Relaxed point defects in W3O8Zn3 (R-3m)

Each is one defect in a periodic cell, named by the atoms that it adds and removes. Nearby atoms may have rearranged, and its site needn't be the most stable one. Unless it was free, the lattice is the bulk crystal's, which may come from another functional.

One O vacancy (O47W18Zn18, charge -1, atomic moments summing to 0.7 μB), loosely relaxed in r2SCAN:
83
Lattice="-8.6363 -4.9862 0 -8.6363 4.9862 0 -2.8788 -1.6621 -12.9343" pbc="T T T"
Zn -11.811 -3.498 -12.451
Zn -8.912 1.5 -12.448
Zn -6.126 -3.204 -11.905
Zn -17.263 -0.004 -11.131
Zn -11.531 -0.002 -11.094
Zn -5.754 -0.027 -11.093
O -11.547 -3.341 -10.556
O -8.662 1.66 -10.552
O -14.402 -3.31 -10.065
O -8.74 -3.267 -10.135
O -15.786 -0.918 -10.125
O -13.002 -0.916 -10.13
O -4.229 -0.861 -10.127
O -18.735 -0.847 -10.087
O -10.07 -0.843 -10.062
O -7.306 -0.784 -10.138
O -11.481 1.734 -10.121
W -7.055 -2.585 -9.264
W -14.382 0.173 -9.171
W -13.109 2.376 -9.169
W -11.51 -4.809 -9.059
W -15.999 -2.599 -9.065
W -12.813 -2.618 -9.052
W -10.259 -2.585 -9.069
W -8.665 0.191 -9.054
W -9.91 2.416 -9.054
O -7.157 -4.119 -7.974
O -14.407 -1.704 -7.957
O -8.666 -1.662 -7.985
O -5.779 -1.744 -7.967
O -2.863 -1.653 -7.958
O -13.039 0.864 -7.89
O -12.914 -4.171 -7.809
O -10.121 -4.122 -7.815
O -17.259 -1.704 -7.815
O -11.555 -1.712 -7.813
O -7.263 0.834 -7.811
O -10.065 0.877 -7.804
Zn -8.585 -4.945 -6.94
Zn -5.778 -0.082 -6.948
Zn -11.567 0.016 -6.922
Zn -14.392 -1.667 -6.024
Zn -8.631 -1.674 -6.043
Zn -11.511 3.32 -6.031
O -12.908 -2.534 -5.107
O -10.114 -2.535 -5.109
O -7.144 -2.523 -5.101
O -14.384 0.05 -5.097
O -8.646 0.043 -5.109
O -2.874 0.038 -5.103
O -12.994 2.46 -5.11
O -10.036 2.464 -5.104
O -7.249 2.467 -5.116
O -17.258 0.002 -4.976
O -11.519 -0.006 -4.97
O -5.756 -0.014 -4.986
W -10.231 -4.082 -3.863
W -11.514 -1.86 -3.873
W -5.742 -1.851 -3.859
W -13.103 0.926 -3.852
W -9.926 0.923 -3.859
W -7.361 0.917 -3.881
W -4.156 0.901 -3.859
W -8.644 3.138 -3.866
W -15.662 0.923 -3.845
O -15.878 -0.812 -2.854
O -10.124 -0.812 -2.86
O -7.156 -0.809 -2.851
O -5.76 1.6 -2.868
O -8.634 -3.385 -2.849
O -12.909 -0.82 -2.845
O -4.35 -0.819 -2.831
O -11.512 1.619 -2.827
O -10.046 4.162 -2.82
O -11.505 -3.331 -2.373
O -14.354 1.681 -2.351
O -8.628 1.658 -2.379
Zn -14.4 -1.675 -1.845
Zn -8.636 -1.668 -1.846
Zn -11.52 3.319 -1.633
Zn -11.21 -3.226 -0.48
Zn -5.154 -2.973 -0.47
Zn -8.466 1.816 -0.482

One interstitial Zn atom (O48W18Zn19, charge -2), loosely relaxed in r2SCAN:
85
Lattice="-8.6363 -4.9862 0 -8.6363 4.9862 0 -2.8788 -1.6621 -12.9343" pbc="T T T"
Zn -2.877 -1.662 -12.932
Zn -11.012 -4.156 -12.48
Zn -6.138 -3.534 -12.487
Zn -17.762 -2.626 -12.475
Zn -5.793 -0.058 -11.166
Zn -11.569 -0.015 -11.178
Zn -17.374 -0.063 -11.11
O -11.521 -3.425 -10.568
O -14.426 1.638 -10.571
O -8.722 1.683 -10.569
O -14.444 -3.334 -10.109
O -8.682 -3.317 -10.072
O -15.849 -0.885 -10.08
O -13.038 -0.884 -10.103
O -10.098 -0.878 -10.107
O -7.277 -0.888 -10.098
O -18.782 -0.884 -9.967
O -4.306 -0.891 -10.043
O -11.548 1.685 -10.039
W -16.044 -2.626 -9.088
W -12.843 -2.624 -9.115
W -10.286 -2.619 -9.086
W -7.074 -2.613 -9.083
W -8.686 0.149 -9.11
W -14.429 0.155 -9.086
W -13.152 2.368 -9.059
W -11.565 -4.829 -9.023
W -9.955 2.356 -9.021
O -14.426 -1.696 -7.984
O -8.673 -1.683 -7.979
O -11.575 -1.736 -7.857
O -7.282 0.807 -7.853
O -11.568 3.282 -7.921
O -12.967 -4.131 -7.814
O -10.171 -4.128 -7.789
O -17.289 -1.767 -7.788
O -5.81 -1.747 -7.818
O -15.817 0.831 -7.832
O -13.047 0.81 -7.819
O -10.051 0.795 -7.805
Zn -17.301 -0.022 -6.95
Zn -11.554 -0.046 -6.904
Zn -5.807 -0.023 -6.906
Zn -14.344 -1.646 -6.036
Zn -8.595 -1.624 -6.033
Zn -11.483 3.339 -5.994
O -2.86 0.098 -5.154
O -9.979 2.46 -5.15
O -12.867 -2.474 -5.088
O -10.098 -2.465 -5.134
O -7.102 -2.484 -5.123
O -14.339 0.076 -5.121
O -8.575 0.067 -5.084
O -12.967 2.485 -5.111
O -7.185 2.461 -5.128
O -8.582 -4.953 -5.021
O -11.476 0.011 -4.958
O -5.724 0.029 -4.959
W -10.195 -4.025 -3.92
W -7 -4.041 -3.881
W -5.72 -1.824 -3.86
W -13.076 0.944 -3.859
W -9.862 0.949 -3.855
W -4.105 0.957 -3.856
W -8.583 3.16 -3.918
W -11.461 -1.822 -3.827
W -7.306 0.955 -3.826
O -1.365 -0.786 -2.973
O -8.601 -3.356 -2.903
O -15.843 -0.782 -2.898
O -4.302 -0.784 -2.867
O -11.467 1.648 -2.866
O -12.871 -0.782 -2.841
O -10.049 -0.792 -2.831
O -7.11 -0.785 -2.841
O -5.705 1.661 -2.835
O -11.428 -3.358 -2.369
O -5.724 -3.304 -2.373
O -8.626 1.756 -2.37
Zn -8.576 -1.658 -1.762
Zn -14.355 -1.616 -1.775
Zn -11.416 3.379 -1.841
Zn -5.375 -3.021 -0.461
Zn -2.395 0.922 -0.465
Zn -9.107 2.481 -0.462

One interstitial Zn atom (O48W18Zn19, charge -1, atomic moments summing to 0.5 μB), loosely relaxed in r2SCAN:
85
Lattice="-8.6363 -4.9862 0 -8.6363 4.9862 0 -2.8788 -1.6621 -12.9343" pbc="T T T"
Zn -11.206 -4.045 -12.467
Zn -6.108 -3.457 -12.472
Zn -17.792 -2.873 -12.461
Zn -8.672 -5.007 -11.095
Zn -11.547 -0.009 -11.13
Zn -5.775 -0.044 -11.129
O -11.511 -3.399 -10.581
O -14.417 1.648 -10.562
O -8.696 1.678 -10.568
O -14.421 -3.313 -10.111
O -8.66 -3.296 -10.07
O -15.819 -0.873 -10.082
O -13.021 -0.875 -10.104
O -10.071 -0.872 -10.104
O -7.263 -0.879 -10.096
O -4.282 -0.88 -10.06
O -11.532 1.704 -10.058
O -18.769 -0.872 -10.034
W -16.015 -2.608 -9.087
W -12.821 -2.615 -9.111
W -10.267 -2.608 -9.085
W -7.058 -2.6 -9.068
W -14.411 0.164 -9.076
W -8.669 0.159 -9.098
W -13.131 2.384 -9.06
W -11.539 -4.813 -9.04
W -9.938 2.377 -9.035
O -14.405 -1.689 -7.981
O -8.662 -1.673 -7.973
O -11.553 -1.729 -7.855
O -7.267 0.826 -7.853
O -11.543 3.304 -7.942
O -12.943 -4.13 -7.824
O -10.146 -4.13 -7.805
O -17.277 -1.744 -7.809
O -5.785 -1.732 -7.82
O -15.801 0.839 -7.825
O -13.023 0.828 -7.824
O -10.042 0.82 -7.817
Zn -17.286 -0.014 -6.93
Zn -11.536 -0.033 -6.908
Zn -5.789 -0.009 -6.911
Zn -14.358 -1.657 -6.033
Zn -8.615 -1.636 -6.029
Zn -11.499 3.332 -6.012
O -12.881 -2.491 -5.088
O -10.108 -2.487 -5.12
O -7.125 -2.5 -5.122
O -14.362 0.062 -5.118
O -8.599 0.062 -5.087
O -2.87 0.076 -5.136
O -12.981 2.474 -5.117
O -10.005 2.46 -5.134
O -7.207 2.462 -5.123
O -8.607 -4.97 -5
O -11.488 0.001 -4.96
O -5.74 0.022 -4.965
W -7.016 -4.052 -3.88
W -10.217 -4.044 -3.902
W -5.738 -1.835 -3.872
W -13.093 0.932 -3.867
W -9.883 0.938 -3.853
W -4.127 0.943 -3.856
W -8.609 3.146 -3.904
W -11.48 -1.835 -3.833
W -7.326 0.945 -3.838
O -8.616 -3.374 -2.883
O -15.865 -0.791 -2.883
O -4.333 -0.794 -2.87
O -11.489 1.63 -2.863
O -10.015 4.189 -2.909
O -12.887 -0.791 -2.839
O -10.075 -0.799 -2.832
O -7.126 -0.794 -2.845
O -5.727 1.641 -2.837
O -11.455 -3.357 -2.362
O -5.735 -3.31 -2.379
O -8.629 1.729 -2.365
Zn -8.594 -1.664 -1.808
Zn -14.375 -1.634 -1.815
Zn -2.844 -1.643 -1.85
Zn -5.461 -3.067 -0.47
Zn -2.399 1.099 -0.474
Zn -8.845 2.37 -0.474
Zn -8.635 -4.981 -0.003

One interstitial Zn atom (O48W18Zn19, charge -3, atomic moments summing to 0.5 μB), loosely relaxed in r2SCAN:
85
Lattice="-8.6363 -4.9862 0 -8.6363 4.9862 0 -2.8788 -1.6621 -12.9343" pbc="T T T"
Zn -11.483 3.304 -12.929
Zn -11.081 -4.252 -12.486
Zn -6.594 -2.795 -12.489
Zn -9.276 2.04 -12.504
Zn -17.431 -0.102 -11.197
Zn -11.607 -0.08 -11.177
Zn -5.866 -0.137 -11.197
O -11.551 -3.45 -10.573
O -5.856 -3.347 -10.57
O -8.771 1.62 -10.567
O -14.486 -3.381 -10.124
O -15.908 -0.914 -10.112
O -13.08 -0.923 -10.118
O -10.135 -0.917 -10.077
O -7.329 -0.924 -10.066
O -8.724 -3.359 -10.037
O -18.821 -0.919 -9.98
O -4.357 -0.921 -10.035
O -11.594 1.643 -10.033
W -16.083 -2.656 -9.106
W -12.882 -2.662 -9.128
W -10.324 -2.657 -9.072
W -7.12 -2.651 -9.059
W -14.48 0.122 -9.117
W -8.733 0.116 -9.086
W -13.203 2.336 -9.061
W -11.601 -4.862 -9.036
W -10.002 2.325 -9.031
O -14.465 -1.728 -8.003
O -8.719 -1.714 -7.954
O -11.627 -1.768 -7.854
O -11.6 3.256 -7.925
O -13.002 -4.162 -7.82
O -10.214 -4.175 -7.783
O -17.329 -1.795 -7.804
O -5.847 -1.782 -7.802
O -15.847 0.78 -7.827
O -13.09 0.763 -7.838
O -10.094 0.778 -7.789
O -7.32 0.787 -7.848
Zn -17.335 -0.063 -6.943
Zn -11.597 -0.072 -6.892
Zn -5.838 -0.045 -6.918
Zn -14.292 -1.627 -6.051
Zn -8.558 -1.614 -6.02
Zn -11.431 3.347 -6
O -2.793 0.11 -5.16
O -7.142 2.482 -5.152
O -10.049 -2.455 -5.121
O -7.049 -2.476 -5.139
O -12.809 -2.449 -5.089
O -14.269 0.083 -5.103
O -8.538 0.085 -5.091
O -12.904 2.48 -5.116
O -9.933 2.476 -5.14
O -17.17 0.039 -5.018
O -5.673 0.046 -4.984
O -11.424 0.029 -4.94
W -10.14 -4.02 -3.907
W -5.66 -1.809 -3.881
W -15.574 0.966 -3.88
W -7.251 0.974 -3.853
W -4.051 0.964 -3.869
W -8.528 3.176 -3.91
W -11.408 -1.808 -3.815
W -13.017 0.966 -3.825
W -9.811 0.968 -3.837
O -9.946 4.206 -2.963
O -8.54 -3.336 -2.906
O -15.777 -0.772 -2.906
O -7.051 -0.764 -2.874
O -4.244 -0.773 -2.904
O -5.654 1.668 -2.866
O -12.813 -0.767 -2.823
O -9.982 -0.78 -2.819
O -11.408 1.686 -2.831
O -11.387 -3.355 -2.37
O -5.688 -3.251 -2.37
O -8.538 1.76 -2.373
Zn -14.275 -1.628 -1.765
Zn -8.467 -1.636 -1.747
Zn -11.346 3.409 -1.742
Zn -5.788 -2.346 -0.452
Zn -2.277 0.82 -0.453
Zn -8.704 2.435 -0.438

One interstitial W atom (O48W19Zn18, charge +2, atomic moments summing to 1.7 μB), loosely relaxed in r2SCAN:
85
Lattice="-8.6363 -4.9862 0 -8.6363 4.9862 0 -2.8788 -1.6621 -12.9343" pbc="T T T"
Zn -11.345 -4.469 -12.296
Zn -18.175 -2.61 -12.293
Zn -12.175 2.941 -11.733
Zn -11.609 -0.127 -11.145
Zn -17.204 0.036 -11.093
Zn -5.91 -0.024 -11.144
O -11.542 -3.432 -10.623
O -8.739 1.686 -10.619
O -14.415 1.645 -10.482
O -14.465 -3.326 -10.125
O -8.68 -3.308 -10.067
O -18.808 -0.889 -10.113
O -15.837 -0.883 -10.069
O -13.054 -0.901 -10.09
O -10.11 -0.9 -10.125
O -7.303 -0.891 -10.09
O -4.297 -0.941 -10.145
O -11.598 1.729 -10.145
W -11.558 -4.832 -9.054
W -16.052 -2.62 -9.115
W -12.865 -2.644 -9.134
W -10.296 -2.629 -9.116
W -7.077 -2.616 -9.059
W -8.719 0.141 -9.133
W -14.437 0.157 -9.06
W -9.965 2.375 -9.054
W -13.198 2.349 -8.985
O -14.439 -1.74 -8.001
O -8.724 -1.673 -8.001
O -12.98 -4.172 -7.857
O -11.588 -1.776 -7.869
O -10.099 0.812 -7.859
O -7.329 0.818 -7.871
O -11.551 3.301 -7.946
O -10.191 -4.15 -7.822
O -17.322 -1.771 -7.824
O -5.828 -1.722 -7.789
O -15.835 0.825 -7.811
O -13.038 0.794 -7.79
Zn -17.328 -0.037 -6.974
Zn -11.539 -0.09 -6.915
Zn -5.845 0.018 -6.914
Zn -14.356 -1.705 -6.092
Zn -8.652 -1.613 -6.092
Zn -11.519 3.319 -6.052
O -12.91 -2.5 -5.056
O -10.101 -2.482 -5.071
O -7.155 -2.47 -5.128
O -14.35 0.02 -5.128
O -8.617 0.036 -5.057
O -2.907 0.028 -5.066
O -10.063 2.449 -5.067
O -12.966 2.483 -5.082
O -7.197 2.46 -5.071
O -17.282 -0.009 -5.018
O -11.492 -0.02 -4.928
O -5.761 0.025 -4.927
W -15.624 0.948 -3.989
W -10.272 -4.044 -3.937
W -5.748 -1.839 -3.866
W -13.099 0.922 -3.866
W -8.635 3.093 -3.938
W -11.514 -1.838 -3.805
W -9.891 0.887 -3.814
W -7.347 0.914 -3.805
W -4.173 0.958 -3.814
O -8.604 -3.498 -2.814
O -12.93 -0.799 -2.803
O -10.087 -0.833 -2.771
O -7.153 -0.831 -2.804
O -4.379 -0.793 -2.794
O -15.962 -0.724 -2.817
O -11.509 1.584 -2.794
O -5.762 1.647 -2.771
O -9.893 4.256 -2.746
O -11.468 -3.357 -2.365
O -14.394 1.658 -2.436
O -8.64 1.713 -2.366
Zn -11.468 3.347 -2.072
Zn -8.607 -1.733 -1.822
Zn -14.437 -1.607 -1.822
W -17.006 0.145 -1.159
Zn -14.74 1.461 -0.484
Zn -10.864 -3.696 -0.436
Zn -8.632 2.404 -0.438

One interstitial W atom (O48W19Zn18, charge +4), loosely relaxed in r2SCAN:
85
Lattice="-8.6363 -4.9862 0 -8.6363 4.9862 0 -2.8788 -1.6621 -12.9343" pbc="T T T"
Zn -6.232 -3.596 -12.449
Zn -11.421 -4.992 -12.069
Zn -10.033 2.582 -12.069
W -12.622 2.683 -11.811
Zn -5.801 -0.092 -11.142
Zn -11.612 0.005 -11.143
Zn -17.174 0.054 -11.065
O -11.494 -3.476 -10.639
O -8.755 1.751 -10.643
O -14.352 1.682 -10.517
O -14.411 -3.332 -10.228
O -10.087 -0.847 -10.228
O -8.62 -3.258 -10.104
O -4.225 -0.986 -10.133
O -15.765 -0.856 -10.105
O -13.033 -0.86 -10.135
O -7.258 -0.892 -10.134
O -18.731 -0.848 -10.111
O -11.598 1.816 -10.135
W -16 -2.612 -9.166
W -12.828 -2.631 -9.185
W -10.255 -2.583 -9.164
W -8.687 0.175 -9.187
W -7.05 -2.572 -9.054
W -14.385 0.16 -9.054
W -11.49 -4.796 -9.019
W -9.89 2.411 -9.021
W -13.156 2.371 -8.893
O -14.392 -1.717 -8.034
O -8.678 -1.637 -8.033
O -12.956 -4.144 -7.905
O -10.118 -4.096 -7.851
O -17.238 -1.734 -7.85
O -11.551 -1.733 -7.946
O -10.062 0.816 -7.904
O -7.271 0.828 -7.946
O -11.504 3.323 -7.907
O -5.814 -1.697 -7.759
O -15.805 0.842 -7.839
O -13.007 0.791 -7.76
Zn -11.474 -0.097 -6.897
Zn -17.275 -0.005 -6.926
Zn -5.816 0.075 -6.898
Zn -14.316 -1.645 -6.081
Zn -8.578 -1.611 -6.081
Zn -11.455 3.354 -5.974
O -7.114 -2.471 -5.086
O -10.051 -2.445 -5.09
O -14.329 0.054 -5.086
O -2.825 0.113 -5.141
O -12.95 2.491 -5.117
O -9.948 2.476 -5.142
O -7.139 2.484 -5.09
O -12.863 -2.461 -5.05
O -17.197 0.041 -4.998
O -11.45 0.016 -4.956
O -5.705 0.042 -4.957
O -8.559 0.057 -5.049
W -10.172 -4.029 -3.911
W -5.688 -1.809 -3.875
W -4.081 0.943 -3.853
W -15.612 0.955 -3.884
W -13.043 0.958 -3.874
W -9.858 0.973 -3.855
W -8.572 3.173 -3.913
W -11.443 -1.813 -3.838
W -7.286 0.961 -3.839
O -4.277 -0.79 -2.856
O -11.456 1.67 -2.856
O -9.973 4.21 -2.906
O -8.578 -3.408 -2.81
O -7.022 -0.756 -2.785
O -15.874 -0.745 -2.809
O -12.798 -0.725 -2.785
O -10.109 -0.73 -2.778
O -5.682 1.576 -2.778
O -11.4 -3.343 -2.361
O -14.32 1.701 -2.386
O -8.591 1.764 -2.365
Zn -14.33 -1.632 -2.19
Zn -8.574 -1.628 -2.19
Zn -11.421 3.374 -1.888
Zn -2.099 0.881 -0.688
Zn -8.919 2.728 -0.694
Zn -5.348 -3.087 -0.545

One interstitial W atom (O48W19Zn18, charge -2, atomic moments summing to 1.6 μB), loosely relaxed in r2SCAN:
85
Lattice="-8.6363 -4.9862 0 -8.6363 4.9862 0 -2.8788 -1.6621 -12.9343" pbc="T T T"
Zn -18.714 -2.442 -12.836
Zn -15.183 1.158 -12.504
W -12.657 2.479 -11.978
Zn -11.606 0.014 -11.18
Zn -5.834 0.037 -11.207
Zn -8.616 -4.927 -11.091
O -11.539 -3.302 -10.54
O -5.742 -3.304 -10.542
O -8.684 1.724 -10.544
O -4.261 -0.909 -10.176
O -10.108 -5.784 -10.058
O -14.431 -3.273 -10.108
O -8.647 -3.233 -10.065
O -13.023 -0.813 -10.058
O -10.112 -0.798 -10.13
O -7.261 -0.822 -10.085
O -11.591 1.846 -10.139
O -15.802 -0.806 -10.032
W -11.532 -4.752 -9.077
W -16.023 -2.576 -9.088
W -12.827 -2.579 -9.095
W -10.287 -2.544 -9.097
W -7.061 -2.529 -9.069
W -8.686 0.227 -9.108
W -9.914 2.448 -9.059
W -4.522 -2.543 -8.979
W -14.399 0.218 -9.037
O -14.415 -1.641 -7.965
O -8.663 -1.624 -7.982
O -12.963 -4.122 -7.855
O -2.898 -1.619 -7.947
O -10.094 0.88 -7.863
O -10.155 -4.083 -7.833
O -7.162 -4.069 -7.807
O -17.291 -1.694 -7.815
O -11.561 -1.685 -7.84
O -5.806 -1.648 -7.79
O -13.003 0.88 -7.776
O -7.282 0.866 -7.845
Zn -8.657 -4.942 -6.969
Zn -11.515 -0.003 -6.866
Zn -5.8 0.069 -6.863
Zn -14.277 -1.653 -6.018
Zn -8.541 -1.624 -6.026
Zn -11.416 3.35 -6.006
O -2.817 0.102 -5.152
O -9.928 2.432 -5.159
O -7.122 2.426 -5.15
O -12.81 -2.479 -5.069
O -10.051 -2.468 -5.138
O -7.016 -2.462 -5.141
O -17.168 0.02 -5.055
O -14.233 0.086 -5.147
O -8.515 0.057 -5.075
O -12.88 2.495 -5.088
O -11.406 0.011 -4.933
O -5.657 0.028 -4.933
W -10.137 -4.037 -3.93
W -15.555 0.946 -3.935
W -8.524 3.146 -3.946
W -11.399 -1.825 -3.811
W -5.645 -1.823 -3.838
W -9.807 0.936 -3.837
W -7.236 0.941 -3.818
W -12.999 0.95 -3.837
W -4.05 0.952 -3.829
O -8.525 -3.38 -2.968
O -15.776 -0.787 -2.978
O -9.932 4.188 -2.991
O -12.814 -0.782 -2.819
O -9.974 -0.807 -2.816
O -7.055 -0.801 -2.817
O -4.22 -0.787 -2.827
O -11.39 1.666 -2.826
O -5.651 1.672 -2.816
O -11.364 -3.357 -2.364
O -14.321 1.659 -2.394
O -8.538 1.728 -2.384
Zn -8.486 -1.769 -1.703
Zn -14.338 -1.551 -1.714
Zn -11.249 3.449 -1.7
Zn -8.919 2.477 -0.642
Zn -2.355 0.958 -0.511
Zn -14.556 1.414 -0.484
Zn -8.531 -3.592 -0.008

One interstitial W atom (O48W19Zn18, charge -4), loosely relaxed in r2SCAN:
85
Lattice="-8.6363 -4.9862 0 -8.6363 4.9862 0 -2.8788 -1.6621 -12.9343" pbc="T T T"
Zn -9.758 2.372 -12.679
Zn -14.373 1.66 -12.598
W -12.178 2.569 -11.785
Zn -6.205 0.371 -11.488
Zn -8.718 -4.98 -11.195
Zn -11.535 0.032 -11.218
O -11.538 -3.304 -10.535
O -5.797 -3.301 -10.527
O -8.692 1.753 -10.508
O -4.121 -0.962 -10.218
O -8.676 -3.255 -10.062
O -14.462 -3.224 -10.087
O -13.018 -0.79 -10.069
O -10.107 -0.796 -10.085
O -7.293 -0.787 -10.078
O -10.067 -5.758 -9.951
O -15.847 -0.786 -10.018
O -11.543 1.737 -9.945
W -11.547 -4.744 -9.061
W -12.834 -2.552 -9.105
W -10.293 -2.551 -9.09
W -16.027 -2.541 -9.054
W -7.087 -2.525 -9.088
W -14.426 0.238 -9.052
W -8.683 0.244 -9.074
W -4.55 -2.535 -8.986
W -9.913 2.467 -8.99
O -14.416 -1.622 -7.959
O -8.681 -1.616 -7.975
O -12.985 -4.098 -7.859
O -2.927 -1.608 -7.912
O -10.186 -4.056 -7.781
O -7.187 -4.052 -7.802
O -11.577 -1.681 -7.834
O -5.839 -1.636 -7.802
O -10.06 0.888 -7.784
O -7.283 0.891 -7.812
O -17.274 -1.691 -7.735
O -13.061 0.891 -7.747
Zn -8.675 -4.915 -6.957
Zn -11.548 0.013 -6.909
Zn -5.81 0.071 -6.894
Zn -14.333 -1.69 -6.03
Zn -8.593 -1.665 -6.041
Zn -11.46 3.307 -5.99
O -7.104 -2.547 -5.152
O -14.33 0.033 -5.151
O -2.856 0.064 -5.165
O -9.971 2.397 -5.16
O -7.174 2.402 -5.151
O -12.845 -2.507 -5.105
O -10.078 -2.524 -5.143
O -8.551 0.022 -5.104
O -12.957 2.438 -5.141
O -17.216 -0.03 -5.03
O -11.444 -0.034 -4.972
O -5.721 0 -4.975
W -10.188 -4.083 -3.918
W -5.73 -1.876 -3.898
W -15.627 0.884 -3.895
W -13.068 0.89 -3.888
W -9.838 0.877 -3.864
W -4.107 0.936 -3.871
W -8.573 3.104 -3.929
W -11.431 -1.862 -3.836
W -7.281 0.908 -3.833
O -10.021 4.121 -2.977
O -8.586 -3.423 -2.946
O -15.823 -0.849 -2.948
O -12.851 -0.825 -2.866
O -7.106 -0.838 -2.859
O -4.332 -0.812 -2.931
O -11.452 1.582 -2.908
O -10.008 -0.848 -2.835
O -5.696 1.634 -2.846
O -11.419 -3.394 -2.396
O -14.325 1.647 -2.402
O -8.595 1.677 -2.384
Zn -11.536 3.297 -1.934
Zn -8.502 -1.781 -1.642
Zn -14.266 -1.637 -1.645
Zn -8.895 2.655 -0.68
Zn -5.056 -2.913 -0.463
Zn -2.2 0.934 -0.305
Zn -8.289 -3.612 -0.015

One interstitial W atom (O48W19Zn18, charge +3, atomic moments summing to 2.5 μB), loosely relaxed in r2SCAN:
85
Lattice="-8.6363 -4.9862 0 -8.6363 4.9862 0 -2.8788 -1.6621 -12.9343" pbc="T T T"
Zn -11.256 -4.844 -12.609
Zn -18.524 -2.215 -12.646
Zn -14.977 1.321 -12.469
W -12.519 2.743 -11.795
Zn -11.534 -0.014 -11.096
Zn -5.779 -0.018 -11.097
Zn -17.214 0.023 -11.048
O -11.478 -3.398 -10.596
O -14.362 1.674 -10.554
O -8.668 1.717 -10.589
O -14.385 -3.297 -10.194
O -4.204 -0.969 -10.194
O -10.041 -0.849 -10.196
O -11.572 1.823 -10.197
O -8.6 -3.264 -10.1
O -18.743 -0.856 -10.13
O -7.226 -0.877 -10.129
O -15.753 -0.843 -10.096
O -13 -0.845 -10.128
W -11.464 -4.778 -9.055
W -15.979 -2.605 -9.132
W -12.783 -2.616 -9.145
W -10.237 -2.575 -9.136
W -7.04 -2.563 -9.076
W -14.368 0.161 -9.077
W -8.65 0.197 -9.143
W -9.861 2.421 -9.056
W -13.143 2.376 -8.941
O -14.371 -1.682 -8.01
O -8.638 -1.647 -8.011
O -12.938 -4.162 -7.913
O -10.098 -4.111 -7.854
O -17.239 -1.714 -7.852
O -11.523 -1.713 -7.906
O -10.067 0.836 -7.914
O -7.238 0.836 -7.904
O -11.499 3.326 -7.949
O -5.778 -1.692 -7.789
O -12.982 0.817 -7.788
O -15.779 0.854 -7.849
Zn -11.469 -0.059 -6.88
Zn -17.25 0.008 -6.919
Zn -5.779 0.057 -6.879
Zn -14.338 -1.662 -6.045
Zn -8.604 -1.621 -6.046
Zn -11.458 3.353 -6.006
O -12.866 -2.477 -5.052
O -10.08 -2.479 -5.086
O -7.115 -2.482 -5.117
O -14.341 0.058 -5.114
O -8.575 0.064 -5.054
O -2.855 0.086 -5.097
O -12.95 2.492 -5.111
O -9.985 2.465 -5.096
O -7.181 2.478 -5.081
O -17.238 0.017 -4.99
O -11.451 -0.002 -4.943
O -5.725 0.05 -4.943
W -10.195 -4.044 -3.879
W -5.715 -1.821 -3.875
W -15.627 0.949 -3.897
W -13.068 0.944 -3.878
W -8.598 3.159 -3.878
W -11.454 -1.825 -3.812
W -9.866 0.932 -3.825
W -7.305 0.956 -3.812
W -4.12 0.954 -3.826
O -8.592 -3.393 -2.86
O -15.872 -0.761 -2.855
O -12.841 -0.759 -2.806
O -10.06 -0.786 -2.782
O -7.079 -0.778 -2.808
O -4.328 -0.782 -2.839
O -11.474 1.623 -2.84
O -5.707 1.643 -2.777
O -9.991 4.2 -2.834
O -14.352 1.682 -2.402
O -11.44 -3.347 -2.331
O -8.616 1.735 -2.33
Zn -8.547 -1.686 -1.921
Zn -14.365 -1.577 -1.944
Zn -11.499 3.329 -1.9
Zn -2.246 0.977 -0.614
Zn -8.91 2.554 -0.613
Zn -14.204 1.73 -0.508

One interstitial W atom (O48W19Zn18, charge -1, atomic moments summing to 0.9 μB), loosely relaxed in r2SCAN:
85
Lattice="-8.6363 -4.9862 0 -8.6363 4.9862 0 -2.8788 -1.6621 -12.9343" pbc="T T T"
Zn -11.328 -5.031 -12.824
Zn -18.658 -2.305 -12.83
Zn -15.017 1.299 -12.479
W -12.522 2.738 -11.81
Zn -5.749 -0.091 -11.182
Zn -11.584 0.041 -11.186
Zn -17.229 0.023 -11.08
O -8.667 1.705 -10.553
O -11.488 -3.381 -10.547
O -14.366 1.673 -10.515
O -14.387 -3.339 -10.168
O -10.079 -0.825 -10.169
O -8.608 -3.264 -10.058
O -7.219 -0.866 -10.097
O -4.193 -0.949 -10.119
O -15.764 -0.844 -10.06
O -12.991 -0.841 -10.098
O -11.549 1.819 -10.121
O -18.701 -0.831 -10.019
W -15.981 -2.621 -9.116
W -12.793 -2.614 -9.125
W -10.252 -2.563 -9.114
W -8.655 0.195 -9.127
W -11.469 -4.773 -9.031
W -7.031 -2.567 -9.048
W -14.371 0.171 -9.049
W -9.86 2.416 -9.034
W -13.128 2.386 -8.93
O -14.378 -1.687 -7.992
O -8.643 -1.642 -7.992
O -12.937 -4.147 -7.872
O -11.537 -1.705 -7.875
O -10.055 0.832 -7.872
O -7.24 0.826 -7.874
O -11.492 3.329 -7.912
O -10.11 -4.082 -7.813
O -17.222 -1.736 -7.814
O -5.777 -1.687 -7.768
O -12.982 0.816 -7.768
O -15.769 0.861 -7.811
Zn -17.261 0.002 -6.962
Zn -11.474 -0.051 -6.863
Zn -5.777 0.054 -6.862
Zn -14.325 -1.658 -6.03
Zn -8.595 -1.61 -6.029
Zn -11.456 3.355 -5.97
O -7.079 -2.465 -5.158
O -14.308 0.083 -5.158
O -12.852 -2.468 -5.068
O -10.101 -2.457 -5.138
O -8.56 0.071 -5.068
O -2.87 0.114 -5.142
O -9.969 2.44 -5.143
O -7.176 2.449 -5.137
O -12.942 2.498 -5.106
O -17.224 0.026 -5.047
O -11.447 0.012 -4.937
O -5.71 0.049 -4.937
W -10.184 -4.026 -3.931
W -5.713 -1.82 -3.867
W -13.067 0.944 -3.867
W -15.618 0.952 -3.933
W -8.577 3.162 -3.931
W -11.44 -1.805 -3.81
W -9.85 0.936 -3.834
W -7.28 0.963 -3.81
W -4.111 0.97 -3.832
O -8.581 -3.36 -2.96
O -15.834 -0.769 -2.96
O -10.002 4.195 -2.953
O -12.865 -0.772 -2.831
O -10.021 -0.798 -2.804
O -7.098 -0.788 -2.831
O -4.299 -0.776 -2.848
O -11.456 1.646 -2.849
O -5.699 1.688 -2.803
O -11.411 -3.346 -2.362
O -14.368 1.675 -2.411
O -8.601 1.759 -2.363
Zn -11.447 3.361 -1.84
Zn -8.511 -1.722 -1.714
Zn -14.381 -1.526 -1.715
Zn -2.138 0.88 -0.658
Zn -8.941 2.69 -0.659
Zn -14.437 1.634 -0.485
